Relaxed structures from a DFT study of the aqueous cleavage of the Si-O bond of Si(OSiH3)2(CH3)-OSiH3 (a cluster model of a low-k organosilicate) by H3PO4 with H3O⁺; 3 further explicit waters, its parts already together

They can include metastable forms and fragments. Learned potentials proposed many of the starting structures.

The reactants' complex (1 C, 24 H, 11 O, 1 P and 4 Si atoms, charge +1, singlet), relaxed in B3LYP-D4 in a continuum of water:
41
pbc="F F F"
C -1.586 -0.41 4.079
Si -0.847 -0.217 2.411
O -1.285 1.16 1.68
Si -0.925 2.73 1.323
O 0.803 -0.281 2.474
Si 2.008 -0.249 3.625
O -1.321 -1.421 1.384
Si -1.022 -3.057 1.225
O -2.498 -0.528 -0.914
P -1.295 -0.135 -1.85
O -1.916 -0.395 -3.257
O -0.803 1.259 -1.639
O -0.169 -1.211 -1.657
O 1.852 -0.523 -0.13
O 1.703 1.617 -1.662
O -0.318 0.403 -5.176
O 2.195 0.815 -4.022
H -2.685 -0.371 4.018
H -1.297 -1.375 4.526
H -1.248 0.398 4.748
H 0.43 2.828 0.738
H -0.967 3.522 2.578
H -1.946 3.244 0.387
H 3.287 -0.416 2.902
H 1.802 -1.357 4.585
H 1.977 1.05 4.335
H -1.376 -3.734 2.493
H -1.872 -3.54 0.118
H 0.41 -3.27 0.922
H -2.211 -0.791 -0.002
H -1.336 -0.09 -4.028
H 1.547 -0.427 0.8
H 0.672 1.571 -1.649
H 2.601 -1.139 -0.112
H 0.608 -0.968 -1.06
H 1.963 0.873 -1.04
H 1.963 1.317 -2.621
H -0.638 1.223 -5.588
H -0.261 -0.238 -5.904
H 2.678 1.45 -4.573
H 1.324 0.684 -4.467

The products' complex (1 C, 24 H, 11 O, 1 P and 4 Si atoms, charge +1, singlet), relaxed in B3LYP-D4 in a continuum of water:
41
pbc="F F F"
C 0.473 2.444 -2.396
Si 0.022 1.277 -1.062
O -0.757 -0.047 -1.639
Si -2.149 -0.881 -1.256
O -0.908 1.916 0.096
Si -1.543 3.171 0.952
O -0.497 -0.276 2.679
Si -2.123 -0.249 3.035
O 0.937 -1.405 0.883
P 2.095 -0.493 0.346
O 1.424 0.744 -0.344
O 2.901 0.092 1.55
O 2.991 -1.251 -0.561
O 1.928 -2.83 -2.288
O 0.191 -3.686 -0.606
O 0.663 -1.207 -3.812
O 1.43 1.538 3.187
H 1.098 1.945 -3.152
H 1.036 3.298 -1.986
H -0.434 2.828 -2.889
H -2.286 -1.954 -2.262
H -2.038 -1.454 0.101
H -3.305 0.042 -1.319
H -0.948 4.444 0.479
H -3.01 3.194 0.753
H -1.23 2.974 2.385
H -2.872 0.578 2.06
H -2.585 -1.651 2.956
H -2.321 0.299 4.398
H 0.32 -1 1.591
H 0.1 0.471 2.944
H 2.385 0.68 2.188
H 1.222 -3.271 -1.688
H 0.076 -0.759 -3.168
H 1.422 -2.225 -2.949
H 0.408 -4.527 -0.173
H 0.364 -2.99 0.063
H 0.07 -1.622 -4.459
H 2.42 -2.202 -1.651
H 1.75 1.589 4.103
H 1.282 2.457 2.909
